Relaxed point defects in Ra2MgO2H2 (I4/mmm)

Each is one defect in a periodic cell, named by the atoms that it adds and removes. Nearby atoms may have rearranged, and its site needn't be the most stable one. Unless it was free, the lattice is the bulk crystal's, which may come from another functional.

K in place of one Ra atom (H18KMg9O18Ra17, charge +1), loosely relaxed in r2SCAN:
63
Lattice="-6.2603 -6.2603 -7.2033 -6.2603 6.2603 -7.2033 6.2603 -6.2603 -7.2033" pbc="T T T"
H -4.142 -4.156 -16.74
K -6.013 -6.114 -16.426
Ra -2.099 -2.109 -16.272
Ra -2.115 -6.295 -16.241
Ra -6.276 -2.118 -16.244
Mg -8.302 -4.174 -14.511
Mg -4.189 -4.199 -14.497
O -4.172 -2.104 -14.451
O -0.016 -10.471 -14.42
O -2.109 -8.379 -14.445
O -4.136 -6.264 -14.367
O -6.259 -4.174 -14.376
O -2.093 -4.179 -14.448
O -8.368 -2.111 -14.446
O -10.466 -0.042 -14.42
Mg -8.367 -0.041 -14.43
Mg -0.036 -0.048 -14.426
Ra -2.111 -2.118 -12.692
Ra -2.099 -6.286 -12.623
Ra -6.136 -6.199 -12.609
Ra -6.271 -2.118 -12.625
H 0.009 -8.38 -12.155
H -0.006 -4.201 -12.103
H -0.04 -0.058 -12.12
H -8.376 -0.024 -12.126
H -4.192 -0.02 -12.096
H -4.134 -4.149 -11.994
H -2.112 -6.27 -9.533
H 2.039 -6.255 -9.549
H -6.26 -2.117 -9.526
H 2.057 -2.101 -9.521
H -6.252 2.034 -9.545
H -2.094 2.046 -9.524
Ra -4.257 -0.001 -9.051
Ra -4.255 -4.272 -8.995
Ra -0.01 -4.187 -9
Ra 4.149 -4.179 -9.045
Ra -4.177 4.145 -9.047
H -1.21 -0.593 -7.491
Mg 2.061 -6.285 -7.255
O -4.166 -2.109 -7.265
O -0.184 -1.988 -7.288
Mg 2.027 -2.049 -7.3
O -2.047 -0.094 -7.32
Mg -6.281 2.056 -7.25
O -0.015 -6.277 -7.228
O 4.139 -6.281 -7.24
O -2.127 -4.228 -7.227
O 2.009 -4.159 -7.245
Mg -6.282 -2.119 -7.235
O -6.265 -0.025 -7.234
O -4.141 1.986 -7.247
O -6.27 4.126 -7.237
Mg -2.19 -2.268 -6.955
Ra -4.261 -4.281 -5.37
Ra 0.002 -4.233 -5.405
Ra 4.129 -4.179 -5.427
Ra -4.249 -0.007 -5.39
Ra -4.175 4.121 -5.42
H -2.16 -2.133 -4.961
H 2.019 -2.118 -4.92
H -2.108 1.992 -4.937
H -0.007 -0.023 -2.32

K in place of one Ra atom (H18KMg9O18Ra17, atomic moments summing to 0.2 μB), loosely relaxed in r2SCAN:
63
Lattice="-6.2603 -6.2603 -7.2033 -6.2603 6.2603 -7.2033 6.2603 -6.2603 -7.2033" pbc="T T T"
H -4.159 -4.174 -16.752
K -6.06 -6.179 -16.448
Ra -2.115 -6.295 -16.233
Ra -6.272 -2.122 -16.237
Ra -2.1 -2.11 -16.242
Mg -8.307 -4.168 -14.498
Mg -4.199 -4.211 -14.478
O -2.091 -4.197 -14.463
O -4.19 -2.105 -14.463
O -0.024 -10.461 -14.424
O -2.108 -8.38 -14.43
Mg -0.022 -8.38 -14.429
O -4.138 -6.273 -14.367
O -6.271 -4.181 -14.374
O -8.367 -2.11 -14.437
O -10.454 -0.046 -14.426
Mg -8.364 -0.041 -14.428
O -6.283 -0.022 -14.429
Mg -0.024 -0.035 -14.427
Ra -2.105 -2.113 -12.668
Ra -2.1 -6.279 -12.623
Ra -6.136 -6.212 -12.59
Ra -6.266 -2.115 -12.627
H 0.019 -4.223 -12.155
H -4.214 0.005 -12.15
H -0.013 -0.032 -12.199
H -0.014 -8.378 -12.115
H -4.167 -4.185 -12.086
H -8.377 -0.043 -12.095
H 2.036 -6.257 -9.567
H -6.251 2.034 -9.561
H -2.109 -6.284 -9.535
H -6.272 -2.117 -9.528
H 2.067 -2.1 -9.519
H -2.096 2.064 -9.513
Ra -4.216 -0.039 -9.08
Ra -4.227 -4.24 -9.023
Ra 4.143 -4.182 -9.041
Ra -0.037 -4.145 -9.023
Ra -4.181 4.141 -9.041
H -1.225 -0.545 -7.469
Mg 2.051 -6.273 -7.251
O 4.138 -6.264 -7.256
Mg 2.027 -2.053 -7.278
O -2.054 -0.07 -7.26
Mg -6.266 2.045 -7.251
O -6.252 4.125 -7.254
O -2.124 -4.24 -7.194
O 2.02 -4.153 -7.235
O -4.186 -2.109 -7.205
O -0.143 -1.999 -7.199
O -6.269 -0.036 -7.227
O -4.133 1.989 -7.239
Mg -2.181 -2.263 -7.043
Ra -4.249 -4.266 -5.394
Ra -0.004 -4.217 -5.416
Ra 4.133 -4.19 -5.419
Ra -4.242 -0.017 -5.395
Ra -4.183 4.124 -5.422
H -2.162 -2.131 -4.958
H 2.049 -2.112 -4.878
H -2.107 2.011 -4.906
H -0.009 -0.025 -2.339

K in place of one Ra atom (H50KMg25O50Ra49, charge -1), relaxed in r2SCAN:
175
Lattice="0 0 -14.4066 -10.4338 -10.4338 -7.2033 -10.4338 10.4338 -7.2033" pbc="T T T"
H -14.6 -2.087 -23.937
H -14.6 2.087 -23.937
Ra -16.736 0 -23.417
O -12.521 -6.26 -21.61
O -14.603 -4.175 -21.616
O -16.691 -2.097 -21.625
Mg -14.612 -2.085 -21.62
O -12.521 -2.087 -21.617
O -18.727 0 -21.557
O -14.607 0 -21.615
O -16.691 2.096 -21.625
Mg -14.612 2.085 -21.62
O -12.521 2.087 -21.618
O -14.603 4.175 -21.616
O -12.52 6.26 -21.61
Ra -8.354 -8.354 -19.797
Ra -12.524 -4.176 -19.811
Ra -8.344 -4.176 -19.812
Ra -16.712 0 -19.804
Ra -12.531 0 -19.818
Ra -8.337 0 -19.819
Ra -12.524 4.175 -19.812
Ra -8.344 4.175 -19.812
Ra -8.354 8.354 -19.797
H -10.434 -6.257 -19.307
H -14.599 -2.092 -19.293
H -10.434 -2.084 -19.297
H -14.599 2.092 -19.293
H -10.434 2.084 -19.297
H -10.434 6.256 -19.307
H -8.316 -8.316 -16.723
H -12.521 -4.166 -16.734
H -8.347 -4.166 -16.735
H -4.171 -4.17 -16.725
H -16.688 0 -16.71
H -12.52 0 -16.732
H -8.349 0 -16.733
H -4.18 0 -16.71
H -12.521 4.166 -16.734
H -8.347 4.166 -16.735
H -4.171 4.17 -16.725
H -8.316 8.316 -16.723
Ra -10.434 -6.302 -16.214
Ra -6.262 -6.262 -16.22
Ra -14.612 -2.088 -16.214
Ra -10.435 -2.095 -16.213
Ra -6.256 -2.088 -16.214
Ra -14.612 2.088 -16.214
Ra -10.434 2.095 -16.213
Ra -6.256 2.088 -16.215
Ra -10.434 6.302 -16.214
Ra -6.262 6.262 -16.22
Mg -8.37 -8.369 -14.452
Mg -8.37 8.369 -14.452
O -10.434 -8.293 -14.354
O -12.531 -6.257 -14.422
O -8.337 -6.257 -14.423
O -14.609 -4.168 -14.414
Mg -12.519 -4.178 -14.418
O -10.434 -4.173 -14.412
Mg -8.349 -4.178 -14.418
O -6.26 -4.168 -14.414
Mg -4.172 -4.172 -14.407
O -16.694 -2.086 -14.407
O -12.521 -2.087 -14.415
O -8.348 -2.087 -14.415
O -4.174 -2.086 -14.407
O -18.779 0 -14.412
Mg -16.695 0 -14.41
O -14.605 0 -14.411
Mg -12.519 0 -14.414
O -10.434 0 -14.411
Mg -8.349 0 -14.414
O -6.264 0 -14.411
Mg -4.173 0 -14.41
O -2.09 0 -14.41
Mg -0.001 0 -14.401
O -16.694 2.086 -14.407
O -12.521 2.087 -14.415
O -8.348 2.087 -14.415
O -4.174 2.086 -14.407
O -14.609 4.168 -14.414
Mg -12.519 4.178 -14.418
O -10.434 4.173 -14.413
Mg -8.349 4.178 -14.418
O -6.26 4.168 -14.414
Mg -4.173 4.172 -14.407
O -12.531 6.257 -14.422
O -8.338 6.256 -14.423
O -10.434 8.293 -14.354
Ra -10.434 -6.278 -12.601
Ra -6.272 -6.272 -12.615
Ra -14.609 -2.09 -12.609
Ra -10.434 -2.097 -12.615
Ra -6.259 -2.09 -12.609
Ra -2.08 -2.08 -12.594
Ra -14.609 2.09 -12.609
Ra -10.434 2.097 -12.615
Ra -6.259 2.09 -12.609
Ra -2.08 2.079 -12.593
Ra -10.434 6.277 -12.602
Ra -6.272 6.271 -12.615
H -12.526 -4.165 -12.09
H -8.342 -4.165 -12.09
H -4.173 -4.172 -12.097
H -16.691 0 -12.103
H -12.518 0 -12.094
H -8.351 0 -12.094
H -4.178 0 -12.103
H -0.001 0 -12.146
H -12.526 4.165 -12.09
H -8.343 4.164 -12.09
H -4.173 4.172 -12.097
H -8.316 -8.315 -12.036
H -8.316 8.315 -12.036
H -10.434 -6.254 -9.507
H -6.264 -6.264 -9.522
H -10.434 -2.086 -9.53
H -6.268 -2.087 -9.531
H -2.118 -2.118 -9.519
H -10.434 2.085 -9.53
H -6.268 2.086 -9.531
H -2.118 2.118 -9.519
H -10.434 6.254 -9.507
H -6.264 6.264 -9.522
Ra -8.352 -8.351 -9.015
Ra -12.523 -4.179 -9.011
Ra -8.347 -4.179 -9.011
Ra -4.172 -4.172 -9.017
Ra -12.529 0 -9.009
Ra -8.34 0 -9.009
Ra -4.133 0 -9.011
K -0.002 0 -9.034
Ra -12.523 4.178 -9.01
Ra -8.347 4.178 -9.011
Ra -4.172 4.172 -9.017
Ra -8.351 8.351 -9.015
O -10.434 -8.345 -7.207
Mg -10.434 -6.261 -7.206
O -8.348 -6.261 -7.204
Mg -6.262 -6.263 -7.205
O -10.434 -4.172 -7.207
O -6.266 -4.175 -7.211
Mg -10.434 -2.086 -7.21
O -8.348 -2.088 -7.212
Mg -6.256 -2.086 -7.215
O -4.178 -2.097 -7.219
Mg -2.065 -2.065 -7.248
O -10.434 0 -7.207
O -6.261 0 -7.209
O -2.142 0 -7.151
Mg -10.434 2.086 -7.21
O -8.348 2.087 -7.212
Mg -6.256 2.085 -7.215
O -4.178 2.096 -7.219
Mg -2.066 2.065 -7.248
O -10.434 4.171 -7.208
O -6.266 4.175 -7.211
Mg -10.434 6.261 -7.206
O -8.348 6.26 -7.204
Mg -6.262 6.262 -7.205
O -10.434 8.344 -7.207
Ra 0 0 -5.509
Ra -4.163 -4.163 -5.412
Ra -4.157 0 -5.398
Ra -4.163 4.163 -5.411
H -6.262 -6.262 -4.894
H -6.27 -2.092 -4.887
H -6.27 2.092 -4.887
H -6.262 6.262 -4.894
H -2.119 -2.119 -4.833
H -2.119 2.118 -4.833
H -0.001 0 -2.298
Ra -2.083 -2.083 -1.811
Ra -2.084 2.083 -1.811
